Relaxed structures: Fm-3m Ag(110) on P-43m Cu3NbSe4(110)

4 cells of Ag(110) on 1 of Cu3NbSe4(110), with [1-10] along [001]; the film is strained by −2.6% and −2.6% in the plane and +3.1% along its normal. The learned potential PET-MAD placed the film on the substrate, for up to three pairs of terminations. DFT then relaxed up to 6 Å on each side of the interface, with the rest of the substrate held and the rest of the film rigid, and the same atoms of each slab alone.

The interface (Ag32Cu18Nb6Se24), relaxed in r2SCAN+rVV10:
80
Lattice="5.6223 0 0 0 7.9511 0 0 0 50.4" pbc="T T F"
Se 4.296 0.237 7.483
Cu 3.053 2.118 7.977
Cu 0.006 0.035 9.501
Se 1.396 5.998 9.454
Nb 2.812 7.944 9.453
Se 1.383 2.058 9.592
Cu 2.759 5.951 11.449
Cu 2.852 1.959 11.512
Se 4.225 3.978 11.468
Se 4.208 7.911 11.467
Se 1.397 1.975 13.464
Cu 0 3.976 13.464
Nb 2.811 3.976 13.464
Se 1.397 5.976 13.464
Se 4.226 0 15.44
Cu 2.811 1.988 15.452
Se 4.226 3.976 15.465
Cu 2.811 5.963 15.452
Cu 0 0 17.44
Nb 2.811 0 17.44
Se 1.397 2 17.44
Se 1.397 5.951 17.44
Se 4.226 0 19.44
Cu 2.811 1.988 19.428
Se 4.226 3.976 19.415
Cu 2.811 5.963 19.428
Se 1.397 1.975 21.416
Cu 0 3.976 21.416
Nb 2.811 3.976 21.416
Se 1.397 5.976 21.416
Se 4.226 0 23.391
Cu 2.811 1.988 23.403
Se 4.226 3.976 23.416
Cu 2.811 5.963 23.403
Cu 0 0 25.391
Nb 2.811 0 25.391
Se 1.397 2 25.391
Se 1.397 5.951 25.391
Se 4.213 3.893 27.239
Cu 2.904 5.908 27.28
Cu 2.763 1.948 27.419
Se 4.236 7.94 27.386
Cu 0.114 3.968 29.086
Se 1.424 5.989 29.18
Nb 2.884 4.013 29.32
Se 1.485 2.017 29.48
Se 4.468 4.837 31.027
Cu 2.069 5.585 31.484
Ag 3.22 3.182 32.606
Ag 0.485 3.337 32.629
Ag 0.51 7.442 32.591
Ag 3.324 7.557 32.623
Ag 4.715 1.402 34.138
Ag 1.89 5.413 34.064
Ag 4.693 5.437 34.097
Ag 1.867 1.409 34.166
Ag 0.48 3.434 35.595
Ag 3.293 3.427 35.584
Ag 0.479 7.37 35.644
Ag 3.289 7.372 35.639
Ag 1.885 1.429 37.085
Ag 4.696 1.439 37.095
Ag 1.884 5.383 37.096
Ag 4.692 5.385 37.085
Ag 0.478 3.407 38.595
Ag 3.289 3.407 38.595
Ag 0.478 7.382 38.595
Ag 3.289 7.382 38.595
Ag 1.887 1.419 40.071
Ag 4.698 1.419 40.071
Ag 1.887 5.394 40.071
Ag 4.698 5.394 40.071
Ag 0.478 3.407 41.594
Ag 3.289 3.407 41.594
Ag 0.478 7.383 41.594
Ag 3.289 7.383 41.594
Ag 1.881 1.419 42.996
Ag 4.693 1.419 42.996
Ag 1.881 5.395 42.996
Ag 4.693 5.395 42.996

The strained slab of Fm-3m Ag(110) alone (Ag32), relaxed in r2SCAN+rVV10:
32
Lattice="5.6223 0 0 0 7.9511 0 0 0 24" pbc="T T F"
Ag 0.473 3.408 6.854
Ag 3.284 3.408 6.854
Ag 0.473 7.384 6.854
Ag 3.284 7.384 6.854
Ag 1.88 1.42 8.255
Ag 4.691 1.42 8.255
Ag 1.88 5.395 8.255
Ag 4.691 5.395 8.255
Ag 0.475 3.407 9.778
Ag 3.286 3.407 9.778
Ag 0.475 7.382 9.778
Ag 3.286 7.382 9.778
Ag 1.879 1.418 11.254
Ag 4.691 1.418 11.254
Ag 1.879 5.394 11.254
Ag 4.691 5.394 11.254
Ag 0.473 3.405 12.745
Ag 3.284 3.405 12.745
Ag 0.473 7.381 12.745
Ag 3.284 7.381 12.745
Ag 1.881 1.417 14.222
Ag 4.692 1.417 14.222
Ag 1.881 5.392 14.222
Ag 4.692 5.392 14.222
Ag 0.472 3.405 15.745
Ag 3.284 3.405 15.745
Ag 0.472 7.381 15.745
Ag 3.284 7.381 15.745
Ag 1.876 1.417 17.146
Ag 4.687 1.417 17.146
Ag 1.876 5.393 17.146
Ag 4.687 5.393 17.146
